Relaxed structures from a DFT study of the reaction W(CO)6 → W(CO)5* + CO* (dissociative adsorption) on bare Mo(110)

They can include metastable forms and reference structures, such as a clean host or a free molecule. Learned potentials proposed many of the starting structures, and made any amorphous part.

A slab (C6Mo64O6W), relaxed in r2SCAN+rVV10 with the first 32 atoms held:
77
Lattice="10.8912 0 0 -3.6304 10.2683 0 0 0 27.5" pbc="T T F"
Mo 0.908 1.284 6
Mo 3.63 1.284 6
Mo 6.353 1.284 6
Mo 9.076 1.284 6
Mo 0 3.851 6
Mo 2.723 3.851 6
Mo 5.446 3.851 6
Mo 8.168 3.851 6
Mo -0.908 6.418 6
Mo 1.815 6.418 6
Mo 4.538 6.418 6
Mo 7.261 6.418 6
Mo -1.815 8.985 6
Mo 0.908 8.985 6
Mo 3.63 8.985 6
Mo 6.353 8.985 6
Mo 0 0 8.223
Mo 2.723 0 8.223
Mo 5.446 0 8.223
Mo 8.168 0 8.223
Mo -0.908 2.567 8.223
Mo 1.815 2.567 8.223
Mo 4.538 2.567 8.223
Mo 7.261 2.567 8.223
Mo -1.815 5.134 8.223
Mo 0.908 5.134 8.223
Mo 3.63 5.134 8.223
Mo 6.353 5.134 8.223
Mo -2.723 7.701 8.223
Mo 0 7.701 8.223
Mo 2.723 7.701 8.223
Mo 5.446 7.701 8.223
Mo 0.881 1.27 10.435
Mo 3.603 1.258 10.416
Mo 6.326 1.269 10.433
Mo 8.191 3.904 10.428
Mo 4.567 6.459 10.399
Mo 7.29 6.453 10.429
Mo 0.891 8.95 10.43
Mo -1.82 8.984 10.449
Mo 9.048 1.309 10.494
Mo 0.011 3.849 10.508
Mo 2.732 3.827 10.464
Mo 5.459 3.857 10.48
Mo -0.865 6.425 10.458
Mo 1.851 6.388 10.483
Mo 3.617 8.996 10.471
Mo 6.339 9.022 10.46
Mo -0.931 10.259 12.547
Mo 10.836 0.039 12.589
Mo 9.964 2.516 12.622
Mo 7.224 2.606 12.629
Mo 3.774 5.189 12.629
Mo 6.388 5.321 12.628
Mo 2.737 7.644 12.576
Mo -2.708 7.72 12.553
Mo 0.023 7.654 12.566
Mo 5.418 7.779 12.583
Mo 1.753 10.244 12.61
Mo 4.468 2.426 12.679
Mo 1.828 2.515 12.671
Mo 0.895 5.105 12.705
Mo -1.765 5.154 12.669
Mo 4.501 10.191 12.719
C 6.141 1.534 13.995
C 3.237 3.768 13.962
C 7.463 4.234 14.038
O 8.679 3.637 14.189
O 6.52 0.308 14.392
O 1.945 3.762 14.383
W 5.48 3.549 14.878
C 5.099 5.343 15.75
C 4.176 2.687 16.166
C 6.868 2.963 16.22
O 4.897 6.328 16.299
O 3.448 2.176 16.883
O 7.644 2.608 16.977

A slab (C6Mo64O6W), relaxed in r2SCAN+rVV10 with the first 32 atoms held:
77
Lattice="10.8912 0 0 -3.6304 10.2683 0 0 0 27.5" pbc="T T F"
Mo 0.908 1.284 6
Mo 3.63 1.284 6
Mo 6.353 1.284 6
Mo 9.076 1.284 6
Mo 0 3.851 6
Mo 2.723 3.851 6
Mo 5.446 3.851 6
Mo 8.168 3.851 6
Mo -0.908 6.418 6
Mo 1.815 6.418 6
Mo 4.538 6.418 6
Mo 7.261 6.418 6
Mo -1.815 8.985 6
Mo 0.908 8.985 6
Mo 3.63 8.985 6
Mo 6.353 8.985 6
Mo 0 0 8.223
Mo 2.723 0 8.223
Mo 5.446 0 8.223
Mo 8.168 0 8.223
Mo -0.908 2.567 8.223
Mo 1.815 2.567 8.223
Mo 4.538 2.567 8.223
Mo 7.261 2.567 8.223
Mo -1.815 5.134 8.223
Mo 0.908 5.134 8.223
Mo 3.63 5.134 8.223
Mo 6.353 5.134 8.223
Mo -2.723 7.701 8.223
Mo 0 7.701 8.223
Mo 2.723 7.701 8.223
Mo 5.446 7.701 8.223
Mo 6.333 1.242 10.396
Mo 3.591 1.26 10.442
Mo 2.696 3.798 10.416
Mo 5.452 3.852 10.441
Mo -0.892 6.441 10.435
Mo 7.28 6.449 10.423
Mo 6.374 9.017 10.432
Mo 0.864 1.294 10.471
Mo 9.049 1.309 10.479
Mo -0.014 3.849 10.492
Mo 8.164 3.872 10.459
Mo 1.842 6.399 10.479
Mo 4.552 6.421 10.456
Mo -1.804 8.992 10.459
Mo 0.929 8.956 10.458
Mo 3.649 8.963 10.473
Mo -0.899 10.247 12.544
Mo 10.862 0.041 12.569
Mo 8.16 0.051 12.578
Mo 4.561 2.482 12.562
Mo 7.161 2.497 12.622
Mo 3.57 5.019 12.624
Mo 0.929 5.164 12.574
Mo -2.718 7.712 12.562
Mo 0.045 7.679 12.579
Mo 5.53 7.736 12.623
Mo 1.857 10.206 12.569
Mo -0.883 2.619 12.736
Mo 1.721 2.607 12.75
Mo 6.393 5.243 12.678
Mo 9.043 5.206 12.66
Mo 2.758 7.732 12.729
C 4.722 6.1 13.938
C 7.63 3.942 13.962
C 3.529 3.032 14.284
O 4.343 7.338 14.334
O 8.929 3.964 14.37
O 2.435 2.647 14.779
W 5.369 4.123 14.902
C 5.845 2.435 15.923
C 6.577 5.226 16.104
C 3.902 4.655 16.166
O 6.085 1.487 16.518
O 7.246 5.868 16.769
O 3.055 4.956 16.872

A slab (C6Mo64O6W), relaxed in r2SCAN+rVV10 with the first 32 atoms held:
77
Lattice="10.8912 0 0 -3.6304 10.2683 0 0 0 27.5" pbc="T T F"
Mo 0.908 1.284 6
Mo 3.63 1.284 6
Mo 6.353 1.284 6
Mo 9.076 1.284 6
Mo 0 3.851 6
Mo 2.723 3.851 6
Mo 5.446 3.851 6
Mo 8.168 3.851 6
Mo -0.908 6.418 6
Mo 1.815 6.418 6
Mo 4.538 6.418 6
Mo 7.261 6.418 6
Mo -1.815 8.985 6
Mo 0.908 8.985 6
Mo 3.63 8.985 6
Mo 6.353 8.985 6
Mo 0 0 8.223
Mo 2.723 0 8.223
Mo 5.446 0 8.223
Mo 8.168 0 8.223
Mo -0.908 2.567 8.223
Mo 1.815 2.567 8.223
Mo 4.538 2.567 8.223
Mo 7.261 2.567 8.223
Mo -1.815 5.134 8.223
Mo 0.908 5.134 8.223
Mo 3.63 5.134 8.223
Mo 6.353 5.134 8.223
Mo -2.723 7.701 8.223
Mo 0 7.701 8.223
Mo 2.723 7.701 8.223
Mo 5.446 7.701 8.223
Mo 3.611 1.244 10.417
Mo 9.072 1.314 10.432
Mo 5.471 3.878 10.417
Mo 8.171 3.863 10.445
Mo 7.281 6.44 10.42
Mo -1.83 8.957 10.422
Mo 0.898 8.978 10.445
Mo 0.907 1.275 10.457
Mo 6.345 1.289 10.518
Mo 0.023 3.854 10.462
Mo 2.714 3.857 10.468
Mo -0.889 6.399 10.461
Mo 1.833 6.414 10.469
Mo 4.551 6.419 10.459
Mo 3.605 9.009 10.48
Mo 6.345 8.988 10.452
Mo 4.448 2.64 12.545
Mo -2.701 7.692 12.539
Mo -0.901 2.547 12.561
Mo 0.982 5.082 12.609
Mo 6.419 5.121 12.578
Mo 9.048 5.091 12.576
Mo 0.001 7.726 12.573
Mo 2.732 7.717 12.571
Mo 5.499 7.673 12.555
Mo -0.895 10.22 12.58
Mo 4.641 10.232 12.648
Mo 7.194 10.253 12.571
Mo 1.722 2.543 12.721
Mo 3.602 5.225 12.709
Mo 5.373 0.025 12.843
Mo 7.221 2.498 12.813
C 3.722 1.243 14.041
C 5.431 3.837 14.003
C 6.94 0.829 14.179
O 2.413 1.161 14.331
O 5.117 5.103 14.318
O 3.418 9.756 14.303
W 5.418 2.005 15.113
C 6.759 3.081 16.227
C 3.999 2.824 16.332
C 5.308 0.391 16.374
O 7.467 3.752 16.822
O 3.186 3.241 17.018
O 1.592 9.752 17.06

A slab (C6Mo64O6W), relaxed in r2SCAN+rVV10 with the first 32 atoms held:
77
Lattice="10.8912 0 0 -3.6304 10.2683 0 0 0 27.5" pbc="T T F"
Mo 0.908 1.284 6
Mo 3.63 1.284 6
Mo 6.353 1.284 6
Mo 9.076 1.284 6
Mo 0 3.851 6
Mo 2.723 3.851 6
Mo 5.446 3.851 6
Mo 8.168 3.851 6
Mo -0.908 6.418 6
Mo 1.815 6.418 6
Mo 4.538 6.418 6
Mo 7.261 6.418 6
Mo -1.815 8.985 6
Mo 0.908 8.985 6
Mo 3.63 8.985 6
Mo 6.353 8.985 6
Mo 0 0 8.223
Mo 2.723 0 8.223
Mo 5.446 0 8.223
Mo 8.168 0 8.223
Mo -0.908 2.567 8.223
Mo 1.815 2.567 8.223
Mo 4.538 2.567 8.223
Mo 7.261 2.567 8.223
Mo -1.815 5.134 8.223
Mo 0.908 5.134 8.223
Mo 3.63 5.134 8.223
Mo 6.353 5.134 8.223
Mo -2.723 7.701 8.223
Mo 0 7.701 8.223
Mo 2.723 7.701 8.223
Mo 5.446 7.701 8.223
Mo 0.904 1.284 10.453
Mo 3.633 1.286 10.453
Mo 6.345 1.289 10.458
Mo 9.076 1.282 10.45
Mo 2.731 3.844 10.458
Mo 5.444 3.849 10.456
Mo -0.001 3.853 10.451
Mo 8.17 3.851 10.455
Mo -0.907 6.419 10.458
Mo 1.814 6.417 10.45
Mo 4.538 6.419 10.455
Mo 7.258 6.414 10.459
Mo -1.813 8.988 10.456
Mo 0.91 8.981 10.453
Mo 3.633 8.984 10.451
Mo 6.355 8.986 10.458
Mo 10.888 0 12.596
Mo -0.909 2.57 12.587
Mo 1.797 2.564 12.565
Mo 7.275 2.569 12.573
Mo -1.813 5.136 12.591
Mo 0.907 5.133 12.587
Mo 3.628 5.148 12.573
Mo 6.361 5.146 12.585
Mo 0.001 7.698 12.595
Mo 2.725 7.7 12.587
Mo 5.447 7.704 12.591
Mo 8.168 7.7 12.591
Mo 1.819 10.25 12.566
Mo -0.916 10.256 12.571
Mo 4.537 10.267 12.587
Mo 4.536 2.564 12.662
O 4.448 2.447 15.009
C 3.989 1.806 15.858
O 0.313 0.505 16.102
O 0.43 8.188 16.141
C 1.369 0.6 16.526
C 0.138 9.211 16.555
W 3.23 0.745 17.392
C 5.06 0.844 18.31
C 2.663 2.505 18.276
O 6.078 0.898 18.824
O 2.345 3.485 18.767
C -1.134 9.985 19.023
O -1.53 9.43 19.937

A slab (C6Mo64O6W), relaxed in r2SCAN+rVV10 with the first 32 atoms held:
77
Lattice="10.8912 0 0 -3.6304 10.2683 0 0 0 27.5" pbc="T T F"
Mo 0.908 1.284 6
Mo 3.63 1.284 6
Mo 6.353 1.284 6
Mo 9.076 1.284 6
Mo 0 3.851 6
Mo 2.723 3.851 6
Mo 5.446 3.851 6
Mo 8.168 3.851 6
Mo -0.908 6.418 6
Mo 1.815 6.418 6
Mo 4.538 6.418 6
Mo 7.261 6.418 6
Mo -1.815 8.985 6
Mo 0.908 8.985 6
Mo 3.63 8.985 6
Mo 6.353 8.985 6
Mo 0 0 8.223
Mo 2.723 0 8.223
Mo 5.446 0 8.223
Mo 8.168 0 8.223
Mo -0.908 2.567 8.223
Mo 1.815 2.567 8.223
Mo 4.538 2.567 8.223
Mo 7.261 2.567 8.223
Mo -1.815 5.134 8.223
Mo 0.908 5.134 8.223
Mo 3.63 5.134 8.223
Mo 6.353 5.134 8.223
Mo -2.723 7.701 8.223
Mo 0 7.701 8.223
Mo 2.723 7.701 8.223
Mo 5.446 7.701 8.223
Mo 0.952 1.323 10.415
Mo 3.649 1.314 10.437
Mo 6.38 1.282 10.448
Mo 8.174 3.839 10.434
Mo 2.729 3.871 10.442
Mo 4.509 6.396 10.416
Mo 7.225 6.385 10.423
Mo 0.899 8.968 10.382
Mo 6.338 8.976 10.445
Mo 9.085 1.282 10.478
Mo 5.448 3.836 10.471
Mo 0.017 3.859 10.498
Mo -0.938 6.415 10.486
Mo 1.784 6.426 10.482
Mo -1.827 8.981 10.472
Mo 3.641 8.977 10.483
Mo 6.314 5.14 12.534
Mo 2.827 0.007 12.562
Mo 0.067 0.127 12.61
Mo 7.334 2.539 12.642
Mo 9.928 2.602 12.589
Mo 4.509 2.664 12.631
Mo 0.93 5.122 12.645
Mo 3.58 5.188 12.574
Mo 2.718 7.691 12.574
Mo 5.411 7.661 12.641
Mo 1.851 10.26 12.6
Mo 9.053 5.152 12.662
Mo 8.01 7.586 12.662
Mo -0.006 7.788 12.66
Mo 4.579 10.247 12.734
Mo 1.861 2.574 12.764
C 5.937 1.358 13.944
C 6.779 8.879 13.953
C -1.424 7.063 14.143
C 1.615 0.863 14.247
O -0.493 6.083 14.21
O 5.481 8.916 14.346
O 5.96 2.52 14.467
W -2.043 9.055 14.677
O 1.709 2.037 14.768
C -0.333 9.068 15.799
C -3.04 9.533 16.379
O 0.595 9.057 16.466
O 7.254 9.796 17.316

A slab (C6Mo64O6W), relaxed in r2SCAN+rVV10 with the first 32 atoms held:
77
Lattice="10.8912 0 0 -3.6304 10.2683 0 0 0 27.5" pbc="T T F"
Mo 0.908 1.284 6
Mo 3.63 1.284 6
Mo 6.353 1.284 6
Mo 9.076 1.284 6
Mo 0 3.851 6
Mo 2.723 3.851 6
Mo 5.446 3.851 6
Mo 8.168 3.851 6
Mo -0.908 6.418 6
Mo 1.815 6.418 6
Mo 4.538 6.418 6
Mo 7.261 6.418 6
Mo -1.815 8.985 6
Mo 0.908 8.985 6
Mo 3.63 8.985 6
Mo 6.353 8.985 6
Mo 0 0 8.223
Mo 2.723 0 8.223
Mo 5.446 0 8.223
Mo 8.168 0 8.223
Mo -0.908 2.567 8.223
Mo 1.815 2.567 8.223
Mo 4.538 2.567 8.223
Mo 7.261 2.567 8.223
Mo -1.815 5.134 8.223
Mo 0.908 5.134 8.223
Mo 3.63 5.134 8.223
Mo 6.353 5.134 8.223
Mo -2.723 7.701 8.223
Mo 0 7.701 8.223
Mo 2.723 7.701 8.223
Mo 5.446 7.701 8.223
Mo 0.928 1.247 10.438
Mo 6.38 1.326 10.407
Mo 5.455 3.878 10.433
Mo 8.192 3.88 10.425
Mo -0.926 6.386 10.422
Mo 0.876 8.949 10.403
Mo -1.831 8.962 10.426
Mo 3.632 1.28 10.489
Mo 9.077 1.296 10.488
Mo 0.035 3.813 10.478
Mo 2.744 3.834 10.488
Mo 1.81 6.417 10.492
Mo 4.521 6.433 10.469
Mo 7.242 6.429 10.455
Mo 3.638 8.988 10.467
Mo 6.325 8.99 10.47
Mo 1.864 10.26 12.496
Mo 0.014 0.014 12.583
Mo -0.835 2.568 12.557
Mo 7.26 2.635 12.609
Mo -1.803 5.146 12.557
Mo 6.341 5.139 12.572
Mo 0.83 5.175 12.585
Mo -0.078 7.724 12.606
Mo 8.163 7.689 12.566
Mo 5.366 7.762 12.608
Mo 8.219 0.038 12.717
Mo 4.641 2.626 12.685
Mo 3.664 5.105 12.666
Mo 2.697 7.694 12.687
Mo -0.966 10.188 12.687
Mo 1.931 2.519 12.79
C 6.117 1.387 13.983
C 2.105 4.013 14.03
C 0.682 9.222 13.982
O 1.159 8.016 14.331
O 7.404 1.401 14.361
O 2.256 5.161 14.514
W 4.114 0.953 14.791
C 2.295 0.607 15.651
C 4.176 2.734 15.799
O 1.307 0.411 16.203
C 5.124 0.103 16.319
O 4.26 3.696 16.414
O 2.091 9.854 17.144

A slab (C6Mo64O6W), relaxed in r2SCAN+rVV10 with the first 32 atoms held:
77
Lattice="10.8912 0 0 -3.6304 10.2683 0 0 0 27.5" pbc="T T F"
Mo 0.908 1.284 6
Mo 3.63 1.284 6
Mo 6.353 1.284 6
Mo 9.076 1.284 6
Mo 0 3.851 6
Mo 2.723 3.851 6
Mo 5.446 3.851 6
Mo 8.168 3.851 6
Mo -0.908 6.418 6
Mo 1.815 6.418 6
Mo 4.538 6.418 6
Mo 7.261 6.418 6
Mo -1.815 8.985 6
Mo 0.908 8.985 6
Mo 3.63 8.985 6
Mo 6.353 8.985 6
Mo 0 0 8.223
Mo 2.723 0 8.223
Mo 5.446 0 8.223
Mo 8.168 0 8.223
Mo -0.908 2.567 8.223
Mo 1.815 2.567 8.223
Mo 4.538 2.567 8.223
Mo 7.261 2.567 8.223
Mo -1.815 5.134 8.223
Mo 0.908 5.134 8.223
Mo 3.63 5.134 8.223
Mo 6.353 5.134 8.223
Mo -2.723 7.701 8.223
Mo 0 7.701 8.223
Mo 2.723 7.701 8.223
Mo 5.446 7.701 8.223
Mo 0.885 1.277 10.446
Mo 3.606 1.251 10.441
Mo 6.36 1.285 10.4
Mo 2.702 3.797 10.415
Mo -0.89 6.431 10.448
Mo 4.545 6.431 10.447
Mo 7.285 6.46 10.419
Mo 6.367 9.021 10.421
Mo 9.059 1.31 10.477
Mo -0.006 3.839 10.494
Mo 5.442 3.864 10.469
Mo 8.161 3.881 10.484
Mo 1.838 6.405 10.47
Mo -1.818 8.985 10.451
Mo 0.919 8.956 10.456
Mo 3.642 8.976 10.482
Mo -2.729 7.737 12.541
Mo 2.647 0.014 12.581
Mo 8.177 0.025 12.581
Mo 10.828 0.042 12.58
Mo 4.574 2.464 12.561
Mo 3.536 5.008 12.612
Mo 0.879 5.157 12.583
Mo 0.044 7.64 12.569
Mo 5.501 7.757 12.637
Mo 1.85 10.181 12.636
Mo 7.19 2.545 12.658
Mo -0.883 2.558 12.654
Mo 9.058 5.165 12.675
Mo 6.42 5.327 12.664
Mo 2.759 7.689 12.733
Mo 1.783 2.574 12.758
C 4.774 6.045 13.933
O 8.637 3.598 14.22
C 7.395 4.13 14.151
C 0.631 10.133 14.214
C 3.386 3.284 14.271
O 4.311 7.263 14.32
W 5.318 4.039 14.68
O 2.319 2.778 14.764
O -0.267 10.128 14.999
C 5.902 2.443 15.813
C 4.52 4.8 16.385
O 6.238 1.58 16.482
O 4.055 5.243 17.329
